Relaxed crystal structures

Cs2NaAlF6 (R-3m), relaxed in PBE:
{"group": "R-3m", "cell": {"a": 6.285, "c": 30.437}, "sites": [["Cs", "6c", 0, 0, 0.1282], ["Cs", "6c", 0, 0, 0.2807], ["Na", "6c", 0, 0, 0.4023], ["Al", "3a", 0, 0, 0], ["Al", "3b", 0, 0, 0.5], ["F", "18h", 0.1361, 0.8639, 0.4639], ["F", "18h", 0.1403, 0.8597, 0.0348]]}

NaB2F7 (Cc), relaxed in PBE:
{"group": "Cc", "cell": {"a": 6.741, "b": 9.457, "c": 9.554, "beta": 95.19}, "sites": [["Na", "4a", 0.985, 0.3204, 0.267], ["B", "4a", 0.1747, 0.9851, 0.9788], ["B", "4a", 0.7821, 0.0376, 0.0741], ["F", "4a", 0.0201, 1.0543, 0.0687], ["F", "4a", 0.2284, 0.0907, 0.8899], ["F", "4a", 0.0808, 0.8725, 0.9088], ["F", "4a", 0.3284, 0.9454, 0.0762], ["F", "4a", 0.7446, 0.1462, 0.1635], ["F", "4a", 0.7549, 0.905, 0.1275], ["F", "4a", 0.7032, 0.056, 0.9379]]}
